Relaxed structures from a DFT study of these cases:
- Si2H6 adsorbed on Si0.5Ge0.5(100)-(2×1), with one Cl on each dimer atom
- the reaction Cl* + Si2H6 → H* + SiH2(SiH3)Cl on Si0.5Ge0.5(100)-(2×1), with one Cl on each dimer atom
- the reaction Cl* + Si2H6 → SiH3* + SiH3Cl on Si0.5Ge0.5(100)-(2×1), with one Cl on each dimer atom
- the reaction Si2H6 → SiH2(SiH3)* + H* (opening one of the surface's Si-Ge bonds) on Si0.5Ge0.5(100)-(2×1), with one Cl on each dimer atom

They can include metastable forms and reference structures, such as a clean host or a free molecule. Learned potentials proposed many of the starting structures, and made any amorphous part.

A slab (Cl8Ge28H22Si30), relaxed in r2SCAN+rVV10 with the first 32 atoms held:
88
Lattice="11.0667 0 0 0 11.0667 0 0 0 30" pbc="T T F"
H 3.596 0.844 6.008
H 9.13 0.837 6.006
H 4.704 1.918 6.013
H 10.255 1.961 6.027
H 0.814 3.578 6.035
H 6.37 3.603 6.013
H 1.926 4.693 6.019
H 7.489 4.716 6.039
H 9.122 6.337 6.039
H 3.593 6.368 6
H 4.722 7.494 6.027
H 10.248 7.492 6.04
H 0.82 9.111 6.042
H 6.348 9.117 6.04
H 1.931 10.231 6.012
H 7.464 10.232 6.009
Ge 2.767 0 6.954
Ge 8.3 0 6.954
Si 0 2.767 6.954
Ge 5.533 2.767 6.954
Ge 2.767 5.533 6.954
Si 8.3 5.533 6.954
Si 0 8.3 6.954
Si 5.533 8.3 6.954
Si 1.383 1.383 8.337
Ge 6.917 1.383 8.337
Si 4.15 4.15 8.337
Ge 9.683 4.15 8.337
Si 1.383 6.917 8.337
Si 6.917 6.917 8.337
Ge 4.15 9.683 8.337
Ge 9.683 9.683 8.337
Si 2.722 2.805 9.67
Si 0.047 5.513 9.696
Ge 5.539 5.531 9.714
Ge 2.753 8.28 9.734
Si 8.259 8.304 9.684
Si 5.546 11.048 9.708
Ge 0 0.045 9.756
Ge 8.332 2.742 9.78
Ge 4.116 1.383 10.984
Ge 9.659 6.894 10.984
Si 1.357 4.122 11.124
Si 6.936 4.161 11.06
Si 1.4 9.702 11.056
Si 9.716 1.399 11.219
Ge 4.166 6.921 11.203
Ge 6.909 9.674 11.16
Ge 5.541 2.768 12.366
Si 8.283 5.535 12.37
Ge 11.053 8.321 12.359
Si 2.768 11.058 12.37
Ge 8.334 0.01 12.628
Si 0.022 2.767 12.579
Ge 2.733 5.486 12.58
Si 5.544 8.304 12.62
Si 1.436 1.296 13.826
Si 6.973 6.842 13.834
Si 4.113 9.769 13.831
Ge 4.223 4.096 13.922
Ge 9.614 4.213 13.88
Ge 1.3 6.959 13.903
Si 9.774 9.628 13.891
Ge 6.855 1.463 13.951
Si 5.032 0.446 15.107
Ge 3.279 2.178 15.106
Si 6.057 5.076 15.096
Si 10.554 6.024 15.123
Ge 8.82 7.771 15.074
Ge 2.264 8.869 15.075
Si 0.496 10.59 15.067
Ge 7.776 3.325 15.258
Cl 0.023 0.014 17.007
Cl 11.035 5.502 17.049
Cl 5.509 5.668 16.993
Cl 5.512 10.964 17.027
Cl 2.741 2.669 17.148
Cl 8.251 8.299 17.101
Cl 2.77 8.39 17.125
Si 8.07 3.03 17.61
H 9.126 2.03 17.877
H 6.76 2.569 18.126
H 8.416 4.351 18.179
H 0.188 8.114 18.88
H 9.52 9.511 19.854
Si 10.384 8.328 20.053
Cl 9.19 6.671 20.304
H 0.127 8.489 21.28
